Relaxed structures from a DFT study of N on O's site in amorphous In-Ga-Zn oxide (In:Ga:Zn = 3:1:2)

They can include metastable forms and reference structures, such as a clean host or a free molecule. Learned potentials proposed many of the starting structures, and made any amorphous part.

A periodic cell (Ga12In36NO95Zn24, charge +1), relaxed in r2SCAN:
168
Lattice="12.8884 0 0 0 12.8884 0 0 0 12.8884" pbc="T T T"
In 10.574 2.02 0.034
In 1.405 5.549 0.041
Ga 4.215 7.394 0.021
O 3.431 5.782 0.113
Zn 3.545 1.288 0.196
O 10.542 6.975 0.24
In 0.638 12.448 0.211
O 9.139 0.191 0.257
In 9.25 5.017 0.266
O 12.638 9.817 0.31
O 4.44 2.938 0.556
In 6.562 3.051 0.589
O 8.666 2.723 0.834
O 0.468 7.223 1.099
O 4.773 10.433 1.119
Zn 11.169 10.764 1.221
O 1.976 1.076 1.251
Ga 5.658 12.233 1.409
O 0.316 4.573 1.525
O 7.969 7.651 1.534
In 6.381 9.128 1.482
O 7.383 11.382 1.541
In 0.358 2.489 1.588
In 1.353 9.095 1.573
Zn 6.555 6.061 1.746
O 5.067 7.396 1.714
Ga 8.421 1.1 1.787
O 12.273 12.39 1.875
O 6.568 1.091 1.984
In 11.804 6.125 2.044
O 2.062 11.043 1.995
O 11.197 2.278 2.213
O 9.857 5.248 2.24
O 6.11 4.239 2.309
Zn 4.253 3.665 2.441
O 3.019 5.049 2.815
O 10.315 10.678 2.915
O 4.562 12.427 2.935
Zn 2.908 0.978 2.987
O 2.737 8.571 3.119
In 3.912 10.396 3.14
O 9.18 0.317 3.244
Zn 11.104 0.591 3.347
O 11.056 7.598 3.331
In 9.046 7.01 3.364
O 6.055 9.765 3.437
In 8.344 11.019 3.441
O 1.159 2.503 3.508
In 0.68 11.738 3.468
In 3.76 6.789 3.577
O 8.367 3.066 3.658
O 0.158 9.713 3.655
O 4.175 2.221 3.825
In 10.324 3.761 3.772
O 7.094 6.375 3.77
In 1.288 4.611 3.862
O 12.121 4.976 3.992
In 5.753 0.798 4.078
In 6.896 4.258 4.354
O 8.718 9.008 4.356
In 11.02 9.435 4.428
O 2.182 12.862 4.467
O 1.7 6.611 4.728
O 12.347 0.036 4.801
Zn 8.501 1.442 4.801
In 6.659 8.346 4.802
O 7.291 12.216 4.756
In 1.45 8.775 5.037
O 9.758 5.703 5.09
Zn 11.567 6.477 5.097
O 10.31 2.079 5.175
O 5.045 4.64 5.162
O 3.429 10.191 5.215
O 4.705 7.456 5.326
In 0.922 1.698 5.39
O 6.708 1.973 5.559
Zn 3.772 3.244 5.561
O 1.957 3.902 5.786
O 12.016 8.133 5.93
Ga 6.608 11.54 6.344
In 2.917 11.931 6.261
O 5.108 12.676 6.316
O 7.195 7.221 6.448
O 1.04 10.562 6.351
Zn 4.152 8.925 6.515
O 6.318 9.758 6.463
O 10.749 10.569 6.492
O 12.522 2.801 6.71
O 7.478 4.599 6.749
In 2.07 5.967 6.691
Zn 8.8 6.147 6.657
In 5.652 5.813 6.78
In 12.502 11.999 6.82
Ga 10.806 2.177 6.906
O 1.433 0.487 7.018
Ga 5.674 1.478 7.04
O 2.092 8.118 7.004
O 3.984 2.124 7.177
Zn 10.8 8.737 7.33
Zn 9.659 11.837 7.514
O 11.073 0.469 7.651
O 3.822 5.614 7.721
O 7.763 12.119 7.655
O 0.554 5.404 8.005
O 9.317 7.668 8.004
O 9.662 2.998 8.061
Ga 0.431 3.583 8.147
In 7.073 8.486 8.077
In 0.873 9.393 8.147
Ga 7.898 3.538 8.166
O 4.596 8.965 8.418
O 3.167 11.781 8.393
O 6.595 2.22 8.497
In 2.758 1.103 8.655
O 6.204 6.646 8.877
O 12.659 11.077 8.873
O 12.086 8.213 9.021
O 2.021 3.163 9.082
Zn 4.342 7.184 9.184
Ga 3.719 10.314 9.338
Zn 3.24 4.666 9.361
Zn 12.702 6.246 9.532
Zn 7.887 11.46 9.499
O 9.859 11.828 9.525
O 12.175 2.957 9.552
O 10.858 5.679 9.556
Ga 9.83 7.164 9.731
O 7.494 9.607 9.673
In 11.5 0.564 9.769
O 0.954 0.725 9.844
O 8.095 4.355 9.817
O 2.061 9.57 9.871
O 4.406 1.121 10.07
Ga 5.66 2.485 10.127
In 10.21 3.768 10.071
O 2.98 6.417 10.18
N 11.233 8.494 10.244
Zn 1.103 11.657 10.259
O 4.968 4.191 10.421
In 11.044 10.568 10.62
O 10.017 1.677 10.813
In 6.752 5.786 10.75
O 4.723 10.644 10.838
In 0.83 2.5 10.93
O 8.541 7.036 11.023
Zn 2.142 7.931 10.955
Zn 6.145 9.253 11.007
Zn 5.346 12.541 11.009
O 7.358 12.191 11.229
O 0.551 6.688 11.28
Zn 8.285 1.041 11.365
O 12.121 12.14 11.388
O 6.741 2.143 11.559
O 5.507 7.492 11.587
O 2.132 11.815 11.877
O 1.959 3.689 12.072
O 10.685 4.013 12.139
Zn 3.881 4.185 12.055
In 12.152 7.991 12.27
O 7.31 9.64 12.531
O 9.874 10.275 12.541
Zn 3.507 10.674 12.548
O 12.646 1.66 12.61
In 8.917 8.279 12.659
O 2.825 8.66 12.707
Ga 8.266 11.356 12.716
O 7.193 5.124 12.793
O 4.802 12.83 12.816

A periodic cell (Ga12In36NO95Zn24, charge +1), relaxed in HSE06:
168
Lattice="12.8884 0 0 0 12.8884 0 0 0 12.8884" pbc="T T T"
In 10.576 2.044 0.048
In 1.384 5.546 0.003
Ga 4.202 7.38 0.006
O 3.397 5.783 0.133
Zn 3.559 1.303 0.22
O 10.52 6.984 0.218
In 0.625 12.505 0.203
O 9.139 0.167 0.262
In 9.271 5.055 0.262
O 12.617 9.779 0.309
O 4.463 2.949 0.557
In 6.583 3.059 0.583
O 8.664 2.688 0.849
O 0.46 7.217 1.078
O 4.769 10.435 1.12
Zn 11.172 10.752 1.218
O 1.977 1.102 1.273
Ga 5.649 12.217 1.423
O 0.312 4.574 1.487
O 7.967 7.66 1.522
In 1.353 9.09 1.544
In 6.362 9.119 1.481
In 0.364 2.509 1.612
O 7.382 11.37 1.552
Zn 6.556 6.072 1.723
O 5.058 7.389 1.692
Ga 8.41 1.058 1.776
O 12.285 12.38 1.866
O 6.567 1.069 1.997
In 11.829 6.128 2.048
O 2.057 11.02 2.01
O 11.209 2.279 2.213
O 9.886 5.259 2.226
O 6.124 4.246 2.293
Zn 4.272 3.66 2.455
O 3.042 5.039 2.882
O 10.328 10.697 2.929
O 4.558 12.413 2.948
Zn 2.925 0.949 3.007
O 2.712 8.57 3.102
In 3.896 10.382 3.136
O 9.165 0.338 3.269
Zn 11.098 0.585 3.334
In 9.055 7.022 3.341
O 11.054 7.609 3.304
O 5.987 9.699 3.426
In 8.361 11.019 3.436
O 1.136 2.526 3.542
In 0.674 11.726 3.458
In 3.735 6.817 3.56
O 8.387 3.131 3.688
O 0.155 9.721 3.683
O 4.19 2.202 3.829
In 10.343 3.787 3.772
O 7.113 6.388 3.75
In 1.307 4.616 3.914
O 12.142 4.992 3.974
In 5.767 0.774 4.078
In 6.904 4.304 4.321
O 8.701 9.012 4.319
In 11.025 9.435 4.418
O 2.159 12.845 4.469
O 1.692 6.631 4.742
O 7.236 12.139 4.72
O 12.342 0.025 4.798
Zn 8.524 1.51 4.801
In 6.655 8.329 4.793
In 1.449 8.789 5.045
O 9.763 5.726 5.071
Zn 11.566 6.491 5.077
O 10.334 2.125 5.187
O 5.103 4.592 5.21
O 3.399 10.184 5.21
O 4.699 7.434 5.305
In 0.891 1.659 5.38
O 6.732 1.901 5.567
Zn 3.782 3.228 5.571
O 1.988 3.941 5.813
O 11.981 8.148 5.915
Ga 6.601 11.511 6.334
In 2.905 11.922 6.263
O 5.106 12.644 6.341
O 7.185 7.212 6.44
O 1.033 10.568 6.37
Zn 4.169 8.919 6.493
O 6.309 9.729 6.458
O 10.75 10.585 6.486
Zn 8.801 6.144 6.649
O 12.547 2.795 6.715
In 2.085 5.99 6.697
O 7.502 4.604 6.79
In 5.672 5.791 6.799
In 12.498 11.992 6.824
Ga 10.826 2.191 6.92
O 1.436 0.484 7.01
Ga 5.689 1.445 7.046
O 2.059 8.127 7.007
O 4.002 2.095 7.178
Zn 10.789 8.755 7.325
Zn 9.665 11.848 7.517
O 7.764 12.083 7.638
O 11.088 0.477 7.66
O 3.835 5.64 7.723
O 0.577 5.409 8.006
O 9.312 7.68 8.002
O 9.674 2.989 8.079
Ga 0.459 3.591 8.139
In 7.071 8.471 8.067
Ga 7.909 3.527 8.189
In 0.873 9.409 8.155
O 4.571 8.967 8.409
O 3.155 11.784 8.39
O 6.6 2.216 8.5
In 2.762 1.104 8.649
O 6.212 6.645 8.881
O 12.655 11.082 8.874
O 12.078 8.237 9.033
O 2.037 3.156 9.07
Zn 4.345 7.184 9.175
Ga 3.712 10.318 9.329
Zn 3.253 4.669 9.359
Zn 12.679 6.253 9.51
Zn 7.891 11.443 9.494
O 9.865 11.819 9.528
O 12.191 2.996 9.551
O 10.839 5.692 9.564
Ga 9.826 7.185 9.728
O 7.46 9.598 9.653
In 11.49 0.55 9.775
O 0.947 0.74 9.844
O 8.105 4.344 9.836
O 2.057 9.578 9.866
O 4.414 1.118 10.061
Ga 5.664 2.479 10.132
In 10.221 3.772 10.072
O 3 6.417 10.2
N 11.238 8.508 10.231
Zn 1.096 11.672 10.265
O 4.975 4.183 10.43
In 11.042 10.568 10.631
In 6.769 5.787 10.745
O 10.041 1.675 10.83
O 4.708 10.646 10.833
In 0.82 2.507 10.918
Zn 2.135 7.933 10.943
O 8.532 7.061 11.011
Zn 6.131 9.249 11.008
Zn 5.343 12.541 11.026
O 7.364 12.186 11.224
O 0.538 6.7 11.266
Zn 8.297 1.037 11.383
O 12.114 12.141 11.387
O 6.746 2.14 11.563
O 5.509 7.476 11.59
O 2.102 11.819 11.902
O 1.955 3.704 12.028
O 10.66 4.014 12.137
Zn 3.879 4.197 12.068
In 12.133 7.977 12.259
O 7.292 9.639 12.539
O 9.856 10.264 12.532
Zn 3.497 10.678 12.546
O 12.651 1.684 12.624
In 8.896 8.286 12.649
O 2.824 8.656 12.7
Ga 8.252 11.347 12.715
O 7.226 5.123 12.785
O 4.799 12.831 12.832

A periodic cell (Ga12In36NO95Zn24, net moment 1 μB), relaxed in r2SCAN:
168
Lattice="12.8884 0 0 0 12.8884 0 0 0 12.8884" pbc="T T T"
In 10.545 2.057 0.035
In 1.379 5.564 0.011
Ga 4.199 7.405 0.007
O 3.409 5.795 0.103
Zn 3.538 1.276 0.181
In 9.217 5.107 0.223
In 0.628 12.43 0.206
O 9.108 0.25 0.279
O 10.531 6.942 0.33
O 12.655 9.841 0.36
O 4.424 2.933 0.546
In 6.548 3.058 0.58
O 8.644 2.766 0.84
O 0.471 7.214 1.132
O 4.785 10.429 1.113
O 1.971 1.074 1.239
Zn 11.169 10.791 1.264
Ga 5.659 12.232 1.416
O 0.31 4.555 1.5
O 7.983 7.642 1.462
In 6.407 9.123 1.456
In 0.335 2.468 1.592
In 1.355 9.1 1.599
O 7.375 11.379 1.554
Zn 6.537 6.059 1.715
O 5.062 7.403 1.694
Ga 8.414 1.17 1.823
O 12.296 12.413 1.893
O 6.558 1.097 1.994
In 11.781 6.084 2.033
O 2.087 11.047 2.02
O 11.174 2.265 2.218
O 9.819 5.21 2.236
O 6.092 4.237 2.309
Zn 4.244 3.649 2.437
O 3.02 5.04 2.809
O 4.565 12.424 2.94
Zn 2.906 0.964 2.975
O 10.358 10.761 2.996
O 2.737 8.562 3.139
In 3.928 10.382 3.144
O 9.168 0.329 3.25
In 9.036 7.007 3.304
O 11.04 7.592 3.294
Zn 11.096 0.555 3.35
O 6.059 9.749 3.417
In 8.352 11.033 3.441
O 1.147 2.491 3.502
In 0.693 11.736 3.485
O 8.34 3.023 3.65
In 3.763 6.778 3.571
O 0.161 9.712 3.631
O 7.09 6.377 3.734
O 4.168 2.213 3.821
In 10.298 3.74 3.759
In 1.282 4.599 3.847
O 12.108 4.947 3.972
In 5.755 0.802 4.077
In 6.901 4.268 4.336
O 8.714 9.007 4.301
In 11.011 9.42 4.431
O 2.188 12.877 4.477
O 1.696 6.58 4.716
O 12.353 0.037 4.813
Zn 8.493 1.423 4.831
In 6.667 8.344 4.792
O 7.294 12.22 4.764
In 1.402 8.739 5.028
O 9.74 5.689 5.069
Zn 11.544 6.459 5.053
O 10.294 2.081 5.187
O 5.053 4.633 5.162
O 3.478 10.214 5.216
O 4.722 7.444 5.31
In 0.928 1.702 5.399
O 6.7 1.966 5.57
Zn 3.778 3.24 5.556
O 1.958 3.882 5.767
O 12.043 8.115 5.833
O 1.057 10.555 6.338
In 2.926 11.928 6.262
O 5.122 12.664 6.34
O 7.209 7.207 6.428
Ga 6.625 11.535 6.356
Zn 4.118 8.892 6.504
O 6.372 9.75 6.453
O 10.776 10.534 6.5
O 12.524 2.803 6.72
O 7.485 4.593 6.744
In 2.075 5.956 6.684
Zn 8.82 6.145 6.662
In 5.659 5.81 6.782
In 12.51 11.982 6.829
Ga 10.811 2.167 6.913
O 2.167 8.117 6.947
O 1.434 0.48 7.023
Ga 5.667 1.468 7.046
O 3.976 2.116 7.17
Zn 10.919 8.677 7.373
Zn 9.682 11.788 7.518
O 11.075 0.46 7.652
O 3.827 5.6 7.717
O 7.788 12.1 7.666
O 0.588 5.398 8.022
O 9.321 7.657 8.016
O 9.664 2.997 8.06
In 7.108 8.478 8.059
In 0.915 9.377 8.133
Ga 7.898 3.528 8.16
Ga 0.421 3.591 8.166
O 4.618 8.975 8.404
O 3.181 11.794 8.395
O 6.588 2.216 8.496
In 2.753 1.108 8.658
O 12.232 8.195 8.755
O 6.208 6.645 8.864
O 12.676 11.1 8.885
O 2.02 3.161 9.086
Zn 4.357 7.203 9.198
Ga 3.75 10.325 9.327
Zn 3.205 4.691 9.365
Zn 12.667 6.401 9.447
O 10.858 5.693 9.545
Zn 7.915 11.437 9.516
O 9.879 11.815 9.529
O 12.166 2.947 9.556
O 7.506 9.583 9.674
In 11.5 0.549 9.774
O 8.076 4.327 9.816
Ga 9.817 7.166 9.758
O 0.962 0.726 9.859
O 2.095 9.594 9.864
O 4.402 1.127 10.076
Ga 5.652 2.494 10.124
In 10.21 3.784 10.066
O 2.968 6.448 10.166
Zn 1.133 11.654 10.251
O 4.955 4.199 10.42
In 11.082 10.547 10.599
In 6.727 5.768 10.743
N 10.829 8.515 10.714
O 10.018 1.68 10.81
O 4.741 10.66 10.835
In 0.819 2.498 10.936
Zn 2.11 7.956 10.949
Zn 6.15 9.257 11.006
Zn 5.367 12.555 11.013
O 8.531 6.911 11.085
O 7.373 12.2 11.23
O 0.52 6.742 11.276
Zn 8.285 1.056 11.369
O 12.126 12.127 11.393
O 6.724 2.137 11.556
O 5.475 7.5 11.555
O 2.144 11.824 11.883
O 1.949 3.714 12.044
O 10.646 4.038 12.136
Zn 3.869 4.194 12.059
In 12.135 7.994 12.352
O 7.331 9.653 12.507
Zn 3.515 10.673 12.545
O 12.622 1.665 12.609
In 8.984 8.328 12.586
O 2.815 8.675 12.708
O 9.865 10.363 12.673
Ga 8.273 11.393 12.746
O 7.137 5.107 12.791
O 4.813 12.833 12.818

A periodic cell (Ga12In36NO95Zn24, net moment 1 μB), relaxed in HSE06:
168
Lattice="12.8884 0 0 0 12.8884 0 0 0 12.8884" pbc="T T T"
In 10.55 2.073 0.051
O 3.377 5.794 0.125
Zn 3.55 1.29 0.208
In 9.238 5.131 0.225
In 0.606 12.491 0.191
O 9.12 0.21 0.275
O 10.517 6.956 0.31
O 12.64 9.812 0.363
O 4.449 2.942 0.551
In 6.572 3.061 0.582
O 8.644 2.713 0.863
O 0.466 7.214 1.115
O 4.776 10.431 1.118
Zn 11.163 10.781 1.249
O 1.972 1.1 1.262
Ga 5.646 12.211 1.426
O 0.296 4.561 1.452
O 7.974 7.647 1.46
In 6.38 9.111 1.457
In 0.344 2.494 1.612
In 1.348 9.101 1.584
O 7.374 11.374 1.559
Zn 6.539 6.071 1.695
O 5.049 7.393 1.675
Ga 8.403 1.097 1.796
O 12.302 12.402 1.881
O 6.557 1.077 2.004
In 11.798 6.095 2.027
O 2.087 11.027 2.04
O 11.189 2.269 2.216
O 9.844 5.225 2.223
O 6.104 4.247 2.295
Zn 4.261 3.648 2.45
O 3.038 5.031 2.874
Zn 2.927 0.934 2.994
O 10.351 10.769 2.99
O 4.562 12.413 2.952
O 2.708 8.563 3.132
In 3.913 10.373 3.149
O 9.151 0.35 3.279
Zn 11.09 0.559 3.343
In 9.043 7.02 3.291
O 11.035 7.607 3.265
O 6 9.688 3.406
In 8.357 11.026 3.436
O 1.121 2.518 3.534
In 0.687 11.733 3.471
In 3.735 6.807 3.557
O 0.155 9.727 3.647
O 8.362 3.108 3.696
O 7.105 6.396 3.719
O 4.186 2.195 3.824
In 10.32 3.768 3.754
In 1.298 4.604 3.899
O 12.127 4.966 3.947
In 5.773 0.781 4.073
In 6.903 4.324 4.306
O 8.698 9.01 4.276
In 11.011 9.428 4.41
O 2.166 12.865 4.481
O 1.679 6.593 4.734
O 7.229 12.139 4.724
O 12.349 0.028 4.809
Zn 8.517 1.503 4.827
In 6.658 8.331 4.79
Zn 11.547 6.478 5.026
In 1.382 8.746 5.035
O 9.748 5.72 5.055
O 10.326 2.124 5.193
O 5.108 4.588 5.215
O 3.456 10.215 5.216
O 4.714 7.422 5.289
In 0.903 1.669 5.391
O 6.724 1.89 5.581
Zn 3.79 3.22 5.565
O 1.989 3.913 5.793
O 12.024 8.137 5.806
Ga 6.614 11.505 6.345
In 2.917 11.921 6.268
O 7.195 7.195 6.423
O 1.05 10.556 6.359
O 5.118 12.63 6.379
Zn 4.11 8.875 6.488
O 6.369 9.72 6.454
O 10.778 10.552 6.488
O 12.549 2.8 6.727
In 2.092 5.973 6.69
Zn 8.819 6.142 6.655
O 7.509 4.598 6.791
In 5.679 5.785 6.807
In 12.507 11.976 6.831
Ga 10.832 2.181 6.922
O 2.151 8.125 6.94
O 1.438 0.478 7.017
Ga 5.684 1.433 7.057
O 3.998 2.088 7.174
Zn 10.92 8.691 7.359
Zn 9.686 11.803 7.513
O 7.788 12.07 7.644
O 11.094 0.469 7.658
O 3.84 5.628 7.724
O 0.616 5.401 8.028
O 9.318 7.669 8.009
O 9.677 2.985 8.078
In 7.109 8.463 8.051
In 0.914 9.382 8.136
Ga 7.911 3.517 8.186
Ga 0.448 3.597 8.162
O 4.593 8.976 8.397
O 3.159 11.796 8.4
O 6.595 2.211 8.504
In 2.76 1.11 8.653
O 12.235 8.211 8.736
O 6.219 6.645 8.874
O 12.67 11.103 8.89
O 2.035 3.154 9.078
Zn 4.361 7.202 9.192
Ga 3.74 10.326 9.32
Zn 3.219 4.694 9.368
Zn 12.648 6.414 9.423
Zn 7.917 11.423 9.506
O 9.881 11.813 9.523
O 12.181 2.973 9.557
O 10.843 5.701 9.55
Ga 9.815 7.183 9.748
O 7.474 9.578 9.655
In 11.491 0.549 9.777
O 8.091 4.32 9.837
O 0.962 0.741 9.86
O 2.087 9.598 9.857
O 4.413 1.123 10.068
Ga 5.659 2.487 10.133
In 10.223 3.788 10.069
O 2.988 6.448 10.19
Zn 1.136 11.67 10.249
O 4.965 4.191 10.433
In 11.099 10.556 10.572
In 6.749 5.771 10.742
N 10.854 8.53 10.687
O 10.038 1.681 10.828
O 4.723 10.657 10.832
In 0.815 2.505 10.927
Zn 2.104 7.958 10.94
Zn 6.136 9.25 11.004
Zn 5.361 12.549 11.029
O 8.528 6.949 11.069
O 7.377 12.19 11.224
O 0.508 6.757 11.267
Zn 8.296 1.046 11.383
O 12.112 12.137 11.388
O 6.734 2.134 11.564
O 5.479 7.482 11.564
O 2.11 11.825 11.908
O 1.946 3.729 12.004
O 10.621 4.034 12.136
Zn 3.869 4.204 12.075
In 12.122 7.992 12.346
O 7.305 9.645 12.52
Zn 3.498 10.672 12.547
O 12.63 1.688 12.622
In 8.957 8.329 12.592
O 2.812 8.67 12.704
O 9.845 10.332 12.659
Ga 8.26 11.369 12.738
O 7.176 5.104 12.785
O 4.807 12.832 12.834
In 1.358 5.566 12.862
Ga 4.185 7.39 12.882

A periodic cell (Ga12In36NO95Zn24, charge -1), relaxed in r2SCAN:
168
Lattice="12.8884 0 0 0 12.8884 0 0 0 12.8884" pbc="T T T"
In 10.507 2.1 0.038
In 1.351 5.584 0.012
Zn 3.5 1.215 0.152
In 9.191 5.222 0.166
In 0.577 12.336 0.159
O 9.065 0.367 0.337
O 10.598 6.908 0.416
O 9.758 10.383 0.363
O 4.392 2.907 0.534
In 6.517 3.065 0.539
O 12.729 9.883 0.471
O 8.614 2.869 0.818
O 4.823 10.452 1.112
O 1.958 1.043 1.231
O 0.5 7.214 1.163
O 8.009 7.612 1.407
Ga 5.682 12.261 1.449
O 0.304 4.523 1.484
In 6.465 9.146 1.468
Zn 11.245 10.791 1.458
In 0.32 2.416 1.567
O 5.102 7.406 1.617
In 1.423 9.07 1.638
O 7.36 11.396 1.643
Zn 6.556 6.06 1.669
Ga 8.418 1.369 1.929
O 12.375 12.439 1.925
O 6.562 1.149 2.026
In 11.78 6.061 2.031
O 2.155 11.012 2.079
O 11.157 2.253 2.22
O 9.792 5.187 2.24
O 6.094 4.245 2.289
Zn 4.252 3.636 2.437
O 3.033 5.073 2.705
Zn 2.898 1.013 2.971
O 4.59 12.437 2.967
O 9.185 0.36 3.244
In 9.065 7.016 3.244
O 2.841 8.512 3.151
In 3.982 10.377 3.152
O 11.066 7.585 3.328
O 10.556 10.95 3.287
Zn 11.117 0.486 3.354
O 6.029 9.69 3.425
In 8.482 11.11 3.441
O 1.169 2.487 3.461
In 0.749 11.726 3.517
O 8.337 2.943 3.605
In 3.851 6.709 3.633
O 7.123 6.387 3.714
O 0.238 9.674 3.653
O 4.173 2.24 3.839
In 10.304 3.724 3.755
In 1.313 4.602 3.788
O 12.133 4.93 3.961
In 5.766 0.832 4.078
O 8.748 9.045 4.215
In 6.935 4.274 4.288
O 2.232 0.014 4.482
In 11.092 9.389 4.508
O 1.783 6.552 4.722
O 12.409 0.086 4.819
In 6.743 8.352 4.792
O 7.363 12.243 4.8
Zn 8.506 1.38 4.882
O 5.064 4.72 5.044
In 1.555 8.741 4.994
O 9.751 5.641 5.073
Zn 11.557 6.416 5.062
O 10.275 2.102 5.226
O 3.537 10.225 5.235
In 0.984 1.768 5.403
O 4.79 7.46 5.359
O 6.701 1.986 5.577
Zn 3.819 3.339 5.605
O 1.95 3.854 5.71
O 12.065 8.043 5.886
O 1.108 10.577 6.269
In 2.969 11.964 6.254
O 7.288 7.208 6.427
Ga 6.69 11.539 6.383
O 5.17 12.643 6.367
Zn 4.236 8.943 6.536
O 6.437 9.747 6.462
O 10.84 10.497 6.531
O 12.541 2.825 6.74
O 7.473 4.585 6.71
In 2.105 5.963 6.708
Zn 8.865 6.112 6.682
In 5.668 5.843 6.759
In 12.554 12.019 6.785
Ga 10.844 2.163 6.941
O 2.271 8.122 6.916
O 1.459 0.507 7.014
Ga 5.662 1.462 7.041
O 3.969 2.095 7.132
Zn 10.967 8.605 7.408
O 3.852 5.286 7.546
Zn 9.72 11.764 7.485
O 11.094 0.454 7.671
O 7.842 12.071 7.715
O 9.678 3.026 8.046
O 0.54 5.474 7.977
Ga 7.902 3.515 8.122
O 9.366 7.635 8.1
In 7.19 8.463 8.066
In 1.052 9.402 8.06
Ga 0.407 3.664 8.18
O 4.678 9.045 8.443
O 3.185 11.838 8.395
O 6.583 2.218 8.479
In 2.734 1.16 8.655
O 6.205 6.638 8.837
O 12.317 8.399 8.833
O 12.826 11.153 8.775
O 2.013 3.209 9.087
Zn 3.248 4.746 9.318
Ga 3.8 10.398 9.339
Zn 12.689 6.517 9.442
Zn 4.489 7.347 9.439
O 10.009 11.653 9.475
O 12.173 3.048 9.562
O 10.904 5.749 9.576
Zn 8.055 11.378 9.586
O 7.543 9.548 9.694
In 11.484 0.41 9.83
O 8.074 4.301 9.78
O 2.848 6.58 9.839
O 0.936 0.749 9.86
Ga 9.857 7.204 9.905
O 2.134 9.669 9.866
In 10.225 3.815 10.044
O 4.399 1.144 10.07
Ga 5.641 2.513 10.096
In 11.398 10.254 10.152
Zn 1.24 11.69 10.241
O 4.939 4.217 10.414
In 6.755 5.734 10.715
O 10.047 1.646 10.786
O 4.78 10.735 10.848
In 0.77 2.515 10.935
Zn 2.113 7.985 10.93
N 10.572 8.594 11.011
Zn 6.181 9.338 11.032
Zn 5.453 12.611 11.034
O 8.557 6.761 11.203
O 0.519 6.83 11.295
O 12.214 11.887 11.296
O 7.461 12.193 11.259
Zn 8.301 1.078 11.394
O 5.385 7.551 11.401
O 6.714 2.128 11.52
O 2.223 11.919 11.91
O 1.901 3.717 12.059
O 10.597 4.054 12.114
Zn 3.827 4.15 12.056
In 12.11 8.068 12.407
O 7.34 9.698 12.519
O 12.571 1.601 12.581
In 9.066 8.441 12.573
Zn 3.551 10.708 12.562
O 2.836 8.716 12.687
O 7.064 5.095 12.761
O 3.376 5.858 12.775
O 4.894 12.886 12.833
Ga 4.214 7.445 12.866
Ga 8.323 11.463 12.875
